Relaxed structures: Fm-3m Al(110) on P42/mnm RuO2(110)

7 cells of Al(110) on 4 of RuO2(110), with [1-1-1] along [1-11]; the film is strained by +4.3% and −3.8% in the plane and +0.1% along its normal. The learned potential PET-MAD placed the film on the substrate, for up to three pairs of terminations. DFT then relaxed up to 6 Å on each side of the interface, with the rest of the substrate held and the rest of the film rigid, and the same atoms of each slab alone.

The interface (Al63O64Ru32), relaxed in r2SCAN+rVV10:
159
Lattice="3.1103 6.3195 0 -9.3307 6.3195 0 0 0 38.4" pbc="T T F"
O -0.004 0.005 7.108
O -6.225 6.324 7.108
O -3.115 6.324 7.108
O -0.004 6.324 7.108
O -1.554 1.961 8.232
O -4.663 4.363 8.231
O -1.553 4.363 8.231
O 1.558 4.363 8.231
Ru -7.778 6.32 8.2
Ru -4.668 6.321 8.2
Ru -1.557 6.321 8.2
Ru 1.553 6.321 8.2
O -7.775 8.28 8.232
O -4.664 8.28 8.232
O -1.554 8.28 8.232
O -4.663 10.682 8.231
Ru -3.108 3.162 8.376
Ru 0.002 3.162 8.376
Ru -6.218 9.482 8.376
Ru -3.108 9.482 8.376
O 0.002 0.001 9.49
O -6.219 6.321 9.49
O -3.109 6.321 9.49
O 0.002 6.321 9.49
O -3.111 3.159 10.245
O -0.001 3.159 10.245
O -6.222 9.479 10.245
O -3.111 9.479 10.245
Ru 0.001 0.002 11.43
O -1.554 1.221 11.444
O -4.664 5.1 11.446
O -1.553 5.1 11.446
O 1.557 5.1 11.446
Ru -6.219 6.322 11.43
Ru -3.109 6.322 11.43
Ru 0.001 6.322 11.43
O -7.774 7.54 11.444
O -4.664 7.54 11.444
O -1.554 7.54 11.444
O -4.664 11.42 11.446
Ru -4.666 3.16 11.46
Ru -1.555 3.16 11.46
Ru 1.555 3.16 11.46
Ru -4.666 9.48 11.46
O -3.11 3.16 12.679
O 0 3.16 12.679
O -6.22 9.479 12.679
O -3.11 9.479 12.679
O 0 0 13.38
O -6.221 6.319 13.38
O -3.11 6.319 13.38
O 0 6.32 13.38
Ru -3.113 3.158 14.55
Ru 0.003 3.161 14.55
O -1.553 1.921 14.594
O -4.67 4.395 14.601
O -1.557 4.397 14.594
O 1.549 4.399 14.594
Ru -7.782 6.315 14.624
Ru -4.659 6.323 14.624
O -7.772 8.244 14.601
O -4.664 8.249 14.618
O -1.549 8.24 14.594
Ru -6.225 9.482 14.603
Ru -3.106 9.476 14.603
O -4.666 10.709 14.618
Ru -1.539 6.322 14.678
Ru 1.539 6.316 14.677
O -6.22 6.319 15.802
O -3.089 6.329 15.868
O 3.089 6.31 15.868
O 0 6.319 15.963
O -3.122 3.15 16.454
O 0.012 3.172 16.453
O -3.086 9.426 16.546
O -6.245 9.534 16.546
Ru -1.555 3.161 17.533
Ru -4.592 3.159 17.697
Ru 1.482 3.162 17.697
Ru -4.665 9.48 17.723
O -4.724 5.045 17.794
Ru -6.22 6.321 17.816
O -7.718 7.595 17.793
O -4.729 7.585 17.804
O -4.601 11.376 17.803
Ru -3.243 6.265 17.864
Ru -9.198 6.375 17.863
O -1.508 1.262 17.953
O -1.601 5.059 17.953
O 1.578 5.094 18.037
O -1.577 7.546 18.035
Ru 0.001 6.32 18.078
O -3.057 9.203 19.114
O -6.273 9.758 19.113
O -2.799 3.095 19.538
O -0.307 3.226 19.538
Al -1.414 1.678 19.729
Al -1.692 4.643 19.729
Al 2.32 5.084 19.748
Al -2.316 7.558 19.747
Al -6.22 6.32 20.353
Al -6.617 8.746 20.484
Al -2.711 10.214 20.484
Al 0.001 6.321 21.014
Al -3.515 2.82 21.276
Al 0.407 3.502 21.277
Al -3.822 5.61 21.326
Al -8.614 7.033 21.332
Al -4.436 8.142 21.758
Al -4.893 10.818 21.757
Al -1.395 1.757 22.665
Al -1.713 4.565 22.664
Al 2.078 5.354 22.743
Al -2.075 7.286 22.743
Al -6.219 6.32 22.982
Al -6.701 9.029 23.061
Al -2.628 9.931 23.061
Al -3.491 2.727 24.225
Al 0.382 3.594 24.225
Al -3.942 5.439 24.225
Al 0.001 6.32 24.229
Al -8.496 7.202 24.227
Al -4.425 8.129 24.402
Al -4.904 10.831 24.402
Al -1.332 1.806 25.713
Al -1.777 4.514 25.713
Al 2.222 5.417 25.713
Al -6.22 6.32 25.713
Al -2.221 7.223 25.713
Al -6.664 9.028 25.713
Al -2.665 9.931 25.713
Al -3.555 2.707 27.153
Al 0.444 3.61 27.153
Al -3.999 5.416 27.153
Al -0.001 6.319 27.153
Al -8.443 7.221 27.153
Al -4.444 8.124 27.153
Al -4.888 10.832 27.153
Al -1.333 1.803 28.516
Al -1.778 4.511 28.516
Al 2.221 5.414 28.516
Al -6.221 6.317 28.516
Al -2.222 7.22 28.516
Al -6.665 9.025 28.516
Al -2.666 9.928 28.516
Al -3.555 2.699 29.987
Al 0.444 3.602 29.987
Al -3.999 5.408 29.987
Al 0 6.31 29.987
Al -8.442 7.213 29.987
Al -4.443 8.116 29.987
Al -4.888 10.824 29.987
Al -1.333 1.796 31.295
Al -1.777 4.505 31.295
Al 2.222 5.407 31.295
Al -6.22 6.31 31.295
Al -2.221 7.213 31.295
Al -6.664 9.018 31.295
Al -2.666 9.921 31.295

The strained slab of Fm-3m Al(110) alone (Al63), relaxed in r2SCAN+rVV10:
63
Lattice="3.1103 6.3195 0 -9.3307 6.3195 0 0 0 25.6" pbc="T T F"
Al -1.333 1.813 7.245
Al -1.778 4.521 7.245
Al 2.221 5.424 7.245
Al -6.221 6.327 7.245
Al -2.222 7.23 7.245
Al -6.665 9.036 7.245
Al -2.666 9.938 7.245
Al -3.555 2.716 8.551
Al 0.444 3.618 8.551
Al -3.999 5.424 8.551
Al 0 6.327 8.551
Al -8.442 7.23 8.551
Al -4.443 8.132 8.551
Al -4.888 10.841 8.551
Al -1.333 1.813 9.975
Al -1.777 4.521 9.975
Al 2.221 5.424 9.975
Al -6.221 6.327 9.975
Al -2.222 7.23 9.975
Al -6.665 9.035 9.975
Al -2.666 9.938 9.975
Al -3.554 2.716 11.375
Al 0.444 3.618 11.375
Al -3.999 5.424 11.375
Al 0 6.327 11.375
Al -8.442 7.23 11.375
Al -4.443 8.132 11.375
Al -4.887 10.841 11.375
Al -1.333 1.813 12.796
Al -1.777 4.522 12.796
Al 2.222 5.424 12.796
Al -6.22 6.327 12.796
Al -2.221 7.23 12.796
Al -6.665 9.036 12.796
Al -2.666 9.938 12.796
Al -3.555 2.715 14.237
Al 0.443 3.617 14.237
Al -4 5.423 14.237
Al -0.001 6.326 14.237
Al -8.443 7.229 14.237
Al -4.444 8.131 14.237
Al -4.888 10.84 14.237
Al -1.334 1.81 15.599
Al -1.778 4.518 15.599
Al 2.221 5.421 15.599
Al -6.221 6.324 15.599
Al -2.222 7.227 15.599
Al -6.666 9.032 15.599
Al -2.667 9.935 15.599
Al -3.555 2.706 17.07
Al 0.444 3.609 17.07
Al -3.999 5.415 17.07
Al -0.001 6.318 17.07
Al -8.443 7.22 17.07
Al -4.444 8.123 17.07
Al -4.888 10.832 17.07
Al -1.333 1.804 18.378
Al -1.777 4.512 18.378
Al 2.221 5.415 18.378
Al -6.221 6.317 18.378
Al -2.222 7.22 18.378
Al -6.665 9.026 18.378
Al -2.666 9.929 18.378
